Relaxed structures from a DFT study of Hf(OtBu)4 adsorbed on amorphous HfO2 with 6.7 OH per nm²

They can include metastable forms and reference structures, such as a clean host or a free molecule. Learned potentials proposed many of the starting structures, and made any amorphous part.

A slab (C16H64Hf57O130), relaxed in r2SCAN+rVV10 with the first 98 atoms held:
267
Lattice="15.2472 0 0 -0.319 15.6743 0 0 0 37" pbc="T T F"
H 7.604 2.005 5
H -0.179 9.842 5
O 8.225 2.324 5.655
O 0.442 10.161 5.655
H 1.45 0.731 6.021
H 4.524 0.803 6.006
H 8.914 8.568 6.021
H 11.988 8.641 6.006
O 8.821 7.727 6.479
O 1.038 15.564 6.479
O 3.826 1.022 6.627
O 11.291 8.86 6.627
H 10.919 1.131 6.691
H 3.136 8.968 6.691
O 7.547 5.319 6.869
O -0.236 13.156 6.869
O 5.129 7.232 7.066
O 12.593 15.069 7.066
Hf 7.816 3.453 7.209
H 10.625 4.383 7.22
Hf 0.033 11.29 7.209
H 2.842 12.22 7.22
O 5.897 3.012 7.3
O 10.089 3.586 7.311
O 13.361 10.85 7.3
O 2.306 11.423 7.311
O 10.721 0.922 7.61
Hf 7.031 7.106 7.559
O 2.938 8.759 7.61
Hf 14.495 14.944 7.559
O 2.511 3.734 7.75
O 9.975 11.571 7.75
O 11.856 6.194 7.916
Hf 10.344 7.409 7.914
O 4.073 14.031 7.916
Hf 2.561 15.247 7.914
Hf 4.123 2.649 7.981
H 1.353 7.215 7.958
Hf 11.587 10.486 7.981
H 8.817 15.052 7.958
O 14.827 1.235 8.287
O 7.044 9.072 8.287
O 0.89 6.638 8.578
O 8.354 14.475 8.578
O 14.596 4.25 8.751
Hf 4.214 7.455 8.782
O 6.813 12.088 8.751
Hf 11.678 15.292 8.782
O 8.764 6.704 8.932
O 0.981 14.541 8.932
Hf 10.463 2.474 9.042
Hf 2.68 10.312 9.042
O 3.262 1.059 9.13
O 8.433 2.797 9.117
Hf 1.417 4.688 9.109
O 10.726 8.896 9.13
O 0.65 10.634 9.117
Hf 8.881 12.526 9.109
Hf 13.088 5.505 9.356
O 3.423 5.713 9.389
O 6.07 6.754 9.431
Hf 5.305 13.342 9.356
O 10.887 13.55 9.389
O 13.534 14.591 9.431
O 11.571 4.074 9.567
O 3.788 11.911 9.567
O 12.37 1.489 9.836
Hf 14.381 2.308 9.78
O 4.587 9.326 9.836
Hf 6.598 10.145 9.78
O 4.514 3.097 9.872
O 11.978 10.934 9.872
O 10.217 0.44 9.973
O 13.995 7.212 9.951
O 2.434 8.277 9.973
O 6.212 15.049 9.951
O 1.076 2.909 10.215
O 8.54 10.746 10.215
O 6.831 4.718 10.661
Hf 7.788 6.702 10.7
Hf 0.68 7.495 10.69
O 14.295 12.555 10.661
Hf 0.005 14.54 10.7
Hf 8.144 15.332 10.69
Hf 4.758 4.939 10.828
Hf 12.222 12.776 10.828
Hf 2.804 2.056 10.92
Hf 10.268 9.893 10.92
O 0.854 5.526 10.956
O 8.318 13.363 10.956
O 11.955 6.266 11.061
O 4.172 14.104 11.061
O 10.081 2.694 11.168
Hf 8.046 3.218 11.179
O 13.575 4.257 11.203
O 2.298 10.531 11.168
Hf 0.263 11.055 11.179
O 5.792 12.095 11.203
O 1.734 0.347 11.335
O 14.597 0.89 11.263
O 7.283 1.344 11.328
O 9.2 8.183 11.341
O 6.813 8.729 11.269
O 14.743 9.186 11.324
O 3.041 4.08 11.589
Hf 11.338 4.378 11.631
O 9.172 5.177 11.552
O 10.503 11.918 11.586
Hf 3.524 12.232 11.634
O 1.411 13.027 11.55
Hf 3.591 8.731 11.744
Hf 11.332 0.868 11.789
O 4.586 6.869 11.787
Hf 13.145 7.805 11.763
O 12.052 14.719 11.795
Hf 5.359 15.651 11.76
O 4.187 1.222 12.152
O 11.675 9.073 12.159
O 9.623 0.026 12.529
O 12.107 2.609 12.53
O 1.847 7.914 12.468
O 4.347 10.467 12.498
Hf 14.949 4.735 12.616
O 14.543 6.733 12.606
Hf 7.173 12.565 12.611
O 6.736 14.555 12.602
O 7.346 6.659 12.729
O 14.812 14.498 12.725
O 5.143 4.568 12.896
O 12.624 12.401 12.892
Hf 0.563 0.935 12.981
Hf 8.04 8.761 12.998
O 2.171 2.282 13.225
O 9.645 10.104 13.239
O 0.122 11.407 13.24
O 14.918 2.767 13.268
O 7.923 3.536 13.26
O 7.145 10.6 13.261
O 10.745 4.931 13.474
O 2.926 12.664 13.531
Hf 3.073 4.219 13.571
Hf 10.539 12.055 13.561
Hf 8.759 5.508 13.743
Hf 5.473 6.685 13.745
Hf 12.936 14.527 13.742
O 1.381 5.272 13.804
O 4.032 8.379 13.834
O 8.845 13.12 13.803
Hf 0.958 13.348 13.754
O 11.795 0.537 13.914
O 5.924 1.366 13.934
H 15.007 7.157 13.928
H 7.193 14.955 13.89
O 13.433 9.217 13.992
Hf 3.639 1.021 14.147
O 13.393 4.506 14.058
O 9.452 7.556 14.083
Hf 5.349 10.147 14.146
O 5.64 12.332 14.121
O 1.647 15.426 14.071
Hf 13.135 2.31 14.169
Hf 11.146 8.853 14.165
Hf 6.185 3.417 14.337
Hf 13.661 11.249 14.346
O 4.435 14.929 14.332
O 14.252 0.579 14.392
O 12.258 7.1 14.354
Hf 2.196 7.294 14.377
O 6.466 8.413 14.397
Hf 9.633 15.109 14.536
O 3.734 5.942 14.614
O 11.207 13.779 14.56
O 4.111 3.024 14.795
O 6.798 5.347 14.832
O 0.135 7.406 14.845
O 11.608 10.85 14.753
O 7.529 15.193 14.833
O 14.272 13.203 14.851
Hf 11.883 5.267 15.099
Hf 4.097 13.101 15.108
H 9.495 2.114 15.161
O 9.692 1.295 15.628
Hf 6.229 0.342 15.713
O 9.793 5.072 15.676
O 4.205 10.939 15.717
O 1.982 13.141 15.707
O 12.155 3.175 15.796
Hf 13.732 8.161 15.8
O 2.324 8.522 15.954
H 3.482 10.347 16.002
H 9.406 12.153 15.976
O 6.662 2.446 16.097
O 4.2 0.907 16.24
O 14.127 10.3 16.154
O 11.681 8.743 16.252
H 9.404 4.553 16.396
H 11.122 12.424 16.414
H 11.711 2.648 16.497
H 1.549 8.583 16.534
H 1.587 13.584 16.463
H 4.156 1.815 16.564
O 13.022 6.244 16.619
H 11.632 9.631 16.622
O 5.197 14.114 16.629
H 7.396 2.678 16.739
C 10.111 12.34 16.792
O 9.63 14.782 16.762
H 14.618 10.479 16.96
H 13.929 1.672 17.051
H 7.053 5.032 17.23
H 7.642 13.072 17.326
H 5.763 13.756 17.316
O 7.424 0.343 17.463
H 13.296 5.954 17.49
O 14.864 8.268 17.484
H 10.063 11.476 17.461
C 9.702 13.575 17.574
H 13.459 0.101 17.711
O 8.686 2.973 17.664
H 8.578 5.783 17.707
Hf 9.509 1.057 17.765
C 13.729 1.125 17.974
O 11.387 1.65 18.04
H 12.96 3.776 18.002
H -0.105 7.507 17.996
C 7.736 5.189 18.065
C 8.323 13.279 18.157
H 11.729 13.956 18.154
H 6.972 0.397 18.31
H 14.654 1.104 18.554
H 6.16 3.109 18.628
C 10.764 13.803 18.641
C 8.183 3.868 18.689
H 7.942 14.116 18.73
C 12.605 1.787 18.77
H 7.217 5.784 18.82
H 8.366 12.394 18.797
C 12.908 3.274 18.969
H 10.12 4.651 19.177
H 10.532 14.675 19.245
H 10.845 12.94 19.307
C 6.97 3.222 19.352
H 13.867 3.398 19.476
O 9.105 0.596 19.642
H 12.132 3.742 19.575
H 7.239 2.243 19.737
C 9.303 4.134 19.685
H 12.404 0.043 20.047
C 12.476 1.125 20.139
H 9.687 3.202 20.099
H 6.606 3.833 20.18
H 6.706 14.612 20.21
H 6.53 0.612 20.545
H 8.956 4.767 20.505
H 11.585 1.493 20.647
H 13.35 1.357 20.753
H 9.021 13.821 20.815
C 8.647 0.207 20.932
C 6.851 15.466 20.875
C 9.147 14.697 21.45
H 10.206 14.951 21.491
H 8.205 2.228 21.621
C 8.808 1.37 21.913
H 6.509 15.169 21.868
H 9.851 1.682 21.965
H 8.818 14.437 22.458
H 8.499 1.059 22.912

A slab (C16H64Hf57O130), relaxed in r2SCAN+rVV10 with the first 98 atoms held:
267
Lattice="15.2472 0 0 -0.319 15.6743 0 0 0 37" pbc="T T F"
H 7.604 2.005 5
H -0.179 9.842 5
O 8.225 2.324 5.655
O 0.442 10.161 5.655
H 1.45 0.731 6.021
H 4.524 0.803 6.006
H 8.914 8.568 6.021
H 11.988 8.641 6.006
O 8.821 7.727 6.479
O 1.038 15.564 6.479
O 3.826 1.022 6.627
O 11.291 8.86 6.627
H 10.919 1.131 6.691
H 3.136 8.968 6.691
O 7.547 5.319 6.869
O -0.236 13.156 6.869
O 5.129 7.232 7.066
O 12.593 15.069 7.066
Hf 7.816 3.453 7.209
H 10.625 4.383 7.22
Hf 0.033 11.29 7.209
H 2.842 12.22 7.22
O 5.897 3.012 7.3
O 10.089 3.586 7.311
O 13.361 10.85 7.3
O 2.306 11.423 7.311
O 10.721 0.922 7.61
Hf 7.031 7.106 7.559
O 2.938 8.759 7.61
Hf 14.495 14.944 7.559
O 2.511 3.734 7.75
O 9.975 11.571 7.75
O 11.856 6.194 7.916
Hf 10.344 7.409 7.914
O 4.073 14.031 7.916
Hf 2.561 15.247 7.914
Hf 4.123 2.649 7.981
H 1.353 7.215 7.958
Hf 11.587 10.486 7.981
H 8.817 15.052 7.958
O 14.827 1.235 8.287
O 7.044 9.072 8.287
O 0.89 6.638 8.578
O 8.354 14.475 8.578
O 14.596 4.25 8.751
Hf 4.214 7.455 8.782
O 6.813 12.088 8.751
Hf 11.678 15.292 8.782
O 8.764 6.704 8.932
O 0.981 14.541 8.932
Hf 10.463 2.474 9.042
Hf 2.68 10.312 9.042
O 3.262 1.059 9.13
O 8.433 2.797 9.117
Hf 1.417 4.688 9.109
O 10.726 8.896 9.13
O 0.65 10.634 9.117
Hf 8.881 12.526 9.109
Hf 13.088 5.505 9.356
O 3.423 5.713 9.389
O 6.07 6.754 9.431
Hf 5.305 13.342 9.356
O 10.887 13.55 9.389
O 13.534 14.591 9.431
O 11.571 4.074 9.567
O 3.788 11.911 9.567
O 12.37 1.489 9.836
Hf 14.381 2.308 9.78
O 4.587 9.326 9.836
Hf 6.598 10.145 9.78
O 4.514 3.097 9.872
O 11.978 10.934 9.872
O 10.217 0.44 9.973
O 13.995 7.212 9.951
O 2.434 8.277 9.973
O 6.212 15.049 9.951
O 1.076 2.909 10.215
O 8.54 10.746 10.215
O 6.831 4.718 10.661
Hf 7.788 6.702 10.7
Hf 0.68 7.495 10.69
O 14.295 12.555 10.661
Hf 0.005 14.54 10.7
Hf 8.144 15.332 10.69
Hf 4.758 4.939 10.828
Hf 12.222 12.776 10.828
Hf 2.804 2.056 10.92
Hf 10.268 9.893 10.92
O 0.854 5.526 10.956
O 8.318 13.363 10.956
O 11.955 6.266 11.061
O 4.172 14.104 11.061
O 10.081 2.694 11.168
Hf 8.046 3.218 11.179
O 13.575 4.257 11.203
O 2.298 10.531 11.168
Hf 0.263 11.055 11.179
O 5.792 12.095 11.203
O 1.74 0.346 11.337
O 14.605 0.889 11.258
O 7.281 1.349 11.324
O 9.2 8.189 11.333
O 6.809 8.73 11.267
O 14.746 9.185 11.329
O 1.412 13.028 11.548
O 3.046 4.081 11.593
Hf 11.336 4.374 11.642
O 9.19 5.199 11.563
O 10.508 11.923 11.585
Hf 3.521 12.234 11.634
Hf 3.594 8.732 11.743
Hf 11.328 0.862 11.786
O 4.589 6.867 11.788
Hf 13.149 7.792 11.781
O 12.049 14.717 11.799
Hf 5.355 15.654 11.755
O 11.698 9.095 12.146
O 4.194 1.232 12.155
O 9.615 0.025 12.523
O 12.137 2.59 12.496
O 1.855 7.913 12.468
O 4.348 10.468 12.497
Hf 14.968 4.726 12.599
O 14.577 6.734 12.597
Hf 7.169 12.57 12.604
O 6.732 14.559 12.594
O 7.347 6.668 12.724
O 14.809 14.497 12.725
O 5.152 4.567 12.909
O 12.622 12.409 12.899
Hf 0.566 0.935 12.982
Hf 8.034 8.775 12.986
O 2.178 2.282 13.232
O 9.65 10.119 13.219
O 0.118 11.415 13.241
O 14.927 2.768 13.28
O 7.903 3.549 13.252
O 7.149 10.61 13.267
O 10.67 4.715 13.544
O 2.922 12.659 13.532
Hf 3.087 4.215 13.578
Hf 10.542 12.06 13.56
Hf 8.742 5.515 13.747
Hf 5.475 6.685 13.744
Hf 12.928 14.53 13.745
O 1.395 5.271 13.804
O 4.04 8.377 13.832
O 8.856 13.138 13.754
Hf 0.96 13.354 13.755
O 11.781 0.537 13.912
H 15.021 7.143 13.914
H 7.17 14.945 13.888
O 5.928 1.369 13.952
O 13.386 4.518 13.997
O 13.455 9.231 13.997
O 9.447 7.598 14.052
Hf 11.142 8.864 14.129
Hf 5.349 10.152 14.147
O 5.641 12.333 14.12
O 1.649 15.426 14.072
Hf 3.65 1.02 14.153
Hf 13.126 2.316 14.156
O 12.258 7.095 14.209
O 4.438 14.925 14.323
O 14.242 0.582 14.372
Hf 6.198 3.406 14.368
Hf 2.205 7.291 14.373
O 6.471 8.418 14.396
Hf 13.663 11.268 14.353
Hf 9.616 15.089 14.524
O 3.744 5.944 14.623
O 11.21 13.771 14.595
O 4.12 3.026 14.81
O 6.828 5.358 14.834
O 0.14 7.395 14.84
O 11.613 10.844 14.754
O 7.509 15.163 14.835
O 14.275 13.212 14.857
Hf 11.899 5.308 15.041
Hf 4.095 13.102 15.107
H 9.803 2.094 15.252
O 9.687 1.222 15.644
Hf 6.237 0.328 15.734
O 12.09 3.204 15.745
O 9.836 5.468 15.693
O 4.2 10.937 15.713
O 1.979 13.141 15.707
Hf 13.757 8.185 15.778
O 2.326 8.531 15.944
H 8.7 12.211 15.888
H 3.475 10.343 15.991
O 6.662 2.418 16.135
H 10.482 12.075 16.106
O 4.199 0.904 16.243
O 11.671 8.682 16.213
O 14.111 10.31 16.168
H 9.573 6.155 16.314
H 11.713 2.669 16.486
H 1.553 8.6 16.524
H 1.589 13.592 16.461
H 4.161 1.815 16.558
O 13.033 6.26 16.565
H 11.603 9.561 16.604
C 9.523 12.182 16.603
O 5.162 14.114 16.63
H 13.987 1.776 16.778
H 7.412 2.599 16.788
O 9.496 14.664 16.75
H 14.599 10.492 16.975
H 13.504 0.128 17.22
H 8.144 5.217 17.203
H 9.395 11.296 17.23
H 5.621 13.857 17.432
O 7.399 0.267 17.525
H 13.269 6.002 17.457
O 14.878 8.282 17.468
C 9.523 13.413 17.496
C 13.8 1.101 17.615
H 6.566 4.597 17.635
H 11.663 13.497 17.649
H 7.412 13.132 17.71
Hf 9.554 0.918 17.787
O 8.6 2.726 17.806
O 11.454 1.571 17.888
H -0.058 7.505 17.937
H 12.992 3.725 17.977
C 7.538 4.887 18.038
H 14.747 0.985 18.148
H 6.966 0.748 18.241
C 10.805 13.414 18.32
C 8.273 13.287 18.363
C 12.721 1.654 18.544
H 7.382 5.719 18.729
C 8.208 3.722 18.76
H 10.153 4.635 18.765
C 13.016 3.117 18.883
H 10.902 12.495 18.903
H 8.366 12.416 19.016
H 8.103 14.17 18.966
H 10.813 14.256 19.009
H 6.295 2.815 19.174
H 14.007 3.207 19.334
C 9.46 4.194 19.487
H 12.277 3.503 19.587
H 12.323 15.448 19.612
O 9.375 0.449 19.686
C 7.196 3.11 19.723
C 12.709 0.839 19.83
H 9.958 3.35 19.967
H 7.621 2.235 20.203
H 9.222 4.942 20.247
H 13.626 1.014 20.397
H 11.857 1.125 20.441
H 6.896 3.825 20.492
H 7.07 14.523 20.633
H 9.436 13.694 20.826
C 9.132 0.09 21.044
H 6.996 0.541 20.969
C 7.338 15.391 21.236
H 10.737 14.792 21.31
C 9.678 14.565 21.433
H 8.866 2.138 21.752
H 10.527 1.548 21.854
C 9.48 1.264 21.963
H 7.153 15.141 22.283
H 9.504 14.309 22.48
H 9.316 0.979 23.005

A slab (C16H64Hf57O130), relaxed in r2SCAN+rVV10 with the first 98 atoms held:
267
Lattice="15.2472 0 0 -0.319 15.6743 0 0 0 37" pbc="T T F"
H 7.604 2.005 5
H -0.179 9.842 5
O 8.225 2.324 5.655
O 0.442 10.161 5.655
H 1.45 0.731 6.021
H 4.524 0.803 6.006
H 8.914 8.568 6.021
H 11.988 8.641 6.006
O 8.821 7.727 6.479
O 1.038 15.564 6.479
O 3.826 1.022 6.627
O 11.291 8.86 6.627
H 10.919 1.131 6.691
H 3.136 8.968 6.691
O 7.547 5.319 6.869
O -0.236 13.156 6.869
O 5.129 7.232 7.066
O 12.593 15.069 7.066
Hf 7.816 3.453 7.209
H 10.625 4.383 7.22
Hf 0.033 11.29 7.209
H 2.842 12.22 7.22
O 5.897 3.012 7.3
O 10.089 3.586 7.311
O 13.361 10.85 7.3
O 2.306 11.423 7.311
O 10.721 0.922 7.61
Hf 7.031 7.106 7.559
O 2.938 8.759 7.61
Hf 14.495 14.944 7.559
O 2.511 3.734 7.75
O 9.975 11.571 7.75
O 11.856 6.194 7.916
Hf 10.344 7.409 7.914
O 4.073 14.031 7.916
Hf 2.561 15.247 7.914
Hf 4.123 2.649 7.981
H 1.353 7.215 7.958
Hf 11.587 10.486 7.981
H 8.817 15.052 7.958
O 14.827 1.235 8.287
O 7.044 9.072 8.287
O 0.89 6.638 8.578
O 8.354 14.475 8.578
O 14.596 4.25 8.751
Hf 4.214 7.455 8.782
O 6.813 12.088 8.751
Hf 11.678 15.292 8.782
O 8.764 6.704 8.932
O 0.981 14.541 8.932
Hf 10.463 2.474 9.042
Hf 2.68 10.312 9.042
O 3.262 1.059 9.13
O 8.433 2.797 9.117
Hf 1.417 4.688 9.109
O 10.726 8.896 9.13
O 0.65 10.634 9.117
Hf 8.881 12.526 9.109
Hf 13.088 5.505 9.356
O 3.423 5.713 9.389
O 6.07 6.754 9.431
Hf 5.305 13.342 9.356
O 10.887 13.55 9.389
O 13.534 14.591 9.431
O 11.571 4.074 9.567
O 3.788 11.911 9.567
O 12.37 1.489 9.836
Hf 14.381 2.308 9.78
O 4.587 9.326 9.836
Hf 6.598 10.145 9.78
O 4.514 3.097 9.872
O 11.978 10.934 9.872
O 10.217 0.44 9.973
O 13.995 7.212 9.951
O 2.434 8.277 9.973
O 6.212 15.049 9.951
O 1.076 2.909 10.215
O 8.54 10.746 10.215
O 6.831 4.718 10.661
Hf 7.788 6.702 10.7
Hf 0.68 7.495 10.69
O 14.295 12.555 10.661
Hf 0.005 14.54 10.7
Hf 8.144 15.332 10.69
Hf 4.758 4.939 10.828
Hf 12.222 12.776 10.828
Hf 2.804 2.056 10.92
Hf 10.268 9.893 10.92
O 0.854 5.526 10.956
O 8.318 13.363 10.956
O 11.955 6.266 11.061
O 4.172 14.104 11.061
O 10.081 2.694 11.168
Hf 8.046 3.218 11.179
O 13.575 4.257 11.203
O 2.298 10.531 11.168
Hf 0.263 11.055 11.179
O 5.792 12.095 11.203
O 1.738 0.347 11.337
O 14.604 0.89 11.26
O 7.282 1.349 11.325
O 9.2 8.188 11.332
O 6.808 8.73 11.266
O 14.746 9.185 11.329
O 1.411 13.029 11.549
O 3.045 4.081 11.593
Hf 11.338 4.373 11.642
O 9.188 5.198 11.564
O 10.506 11.925 11.584
Hf 3.522 12.234 11.634
Hf 3.594 8.732 11.743
Hf 11.329 0.861 11.786
O 4.589 6.867 11.788
Hf 13.149 7.79 11.782
O 12.051 14.717 11.797
Hf 5.356 15.654 11.757
O 11.699 9.096 12.143
O 4.192 1.229 12.153
O 9.616 0.023 12.526
O 12.138 2.589 12.493
O 1.855 7.913 12.469
O 4.348 10.467 12.497
Hf 14.968 4.726 12.598
O 14.579 6.735 12.597
Hf 7.169 12.57 12.607
O 6.733 14.558 12.597
O 7.346 6.667 12.724
O 14.81 14.498 12.726
O 5.151 4.567 12.908
O 12.623 12.408 12.897
Hf 0.566 0.936 12.982
Hf 8.032 8.775 12.985
O 2.178 2.282 13.23
O 9.648 10.117 13.212
O 0.12 11.414 13.241
O 14.927 2.768 13.28
O 7.907 3.544 13.255
O 7.147 10.608 13.267
O 10.668 4.711 13.545
O 2.922 12.659 13.531
Hf 3.085 4.216 13.577
Hf 10.54 12.06 13.558
Hf 8.742 5.515 13.747
Hf 5.475 6.685 13.744
Hf 12.931 14.533 13.745
O 1.394 5.271 13.805
O 4.039 8.376 13.832
O 8.85 13.13 13.774
Hf 0.959 13.353 13.754
O 11.785 0.538 13.912
O 5.925 1.367 13.945
H 15.021 7.143 13.915
H 7.177 14.949 13.888
O 13.384 4.519 13.992
O 13.458 9.229 13.994
O 9.445 7.597 14.051
Hf 11.14 8.862 14.125
Hf 5.348 10.151 14.147
O 5.638 12.332 14.12
O 1.648 15.426 14.071
Hf 3.647 1.02 14.151
Hf 13.125 2.316 14.154
O 12.257 7.094 14.202
Hf 13.662 11.267 14.347
O 4.436 14.924 14.326
O 14.244 0.584 14.38
Hf 6.195 3.404 14.364
Hf 2.205 7.291 14.374
O 6.47 8.417 14.396
Hf 9.621 15.095 14.531
O 3.744 5.943 14.623
O 11.21 13.774 14.582
O 11.609 10.839 14.743
O 4.118 3.025 14.808
O 6.827 5.356 14.831
O 0.141 7.395 14.841
O 7.515 15.175 14.833
O 14.274 13.21 14.855
Hf 11.9 5.308 15.039
Hf 4.094 13.099 15.109
H 9.647 2.098 15.23
Hf 6.232 0.326 15.729
O 9.696 1.235 15.652
O 9.839 5.472 15.692
O 4.199 10.935 15.714
O 1.978 13.14 15.707
O 12.114 3.208 15.753
Hf 13.757 8.187 15.778
O 2.327 8.532 15.943
H 8.984 12.157 15.908
H 3.475 10.341 15.992
O 6.66 2.415 16.126
O 4.197 0.902 16.242
O 11.669 8.68 16.209
O 14.101 10.314 16.168
H 10.752 12.185 16.23
H 9.582 6.169 16.305
H 11.702 2.68 16.477
H 1.554 8.602 16.524
H 1.587 13.59 16.46
H 4.158 1.812 16.56
O 13.035 6.262 16.561
H 11.598 9.558 16.6
O 5.168 14.109 16.629
C 9.764 12.214 16.672
H 13.927 1.58 16.836
H 7.403 2.602 16.789
O 9.539 14.688 16.755
H 14.589 10.497 16.974
H 8.17 5.268 17.23
H 9.664 11.332 17.311
H 5.661 13.834 17.406
H 13.43 0.009 17.475
O 7.398 0.264 17.512
H 13.271 5.993 17.45
O 14.878 8.288 17.466
C 9.595 13.456 17.529
H 6.576 4.634 17.578
H 7.491 13.077 17.57
Hf 9.537 0.941 17.795
C 13.745 1.017 17.753
O 8.583 2.749 17.788
H 11.708 13.658 17.835
O 11.423 1.601 17.947
H 13.092 3.687 17.885
H -0.06 7.512 17.936
C 7.528 4.914 18.03
H 6.951 0.678 18.26
H 14.695 0.95 18.287
C 8.288 13.264 18.294
C 10.807 13.556 18.446
C 12.68 1.689 18.616
C 8.169 3.732 18.749
H 7.341 5.727 18.735
C 13.033 3.163 18.839
H 10.112 4.644 18.826
H 8.366 12.393 18.949
H 8.03 14.134 18.884
H 6.239 2.832 19.084
H 10.907 12.665 19.07
H 10.725 14.42 19.101
H 14.001 3.246 19.339
H 12.277 3.643 19.463
C 9.402 4.186 19.52
O 9.294 0.467 19.689
C 7.122 3.11 19.667
H 12.167 15.592 19.848
C 12.612 0.993 19.97
H 9.89 3.331 19.993
H 7.526 2.224 20.143
H 9.143 4.915 20.291
H 6.804 3.813 20.44
H 13.533 1.165 20.531
H 11.773 1.379 20.544
H 6.955 14.524 20.505
H 9.315 13.702 20.832
H 6.85 0.531 20.859
C 8.984 0.094 21.028
C 7.185 15.38 21.139
H 10.58 14.811 21.383
C 9.519 14.572 21.453
H 8.685 2.138 21.738
H 10.331 1.532 21.942
C 9.277 1.258 21.979
H 6.95 15.105 22.169
H 9.296 14.312 22.489
H 9.042 0.963 23.004
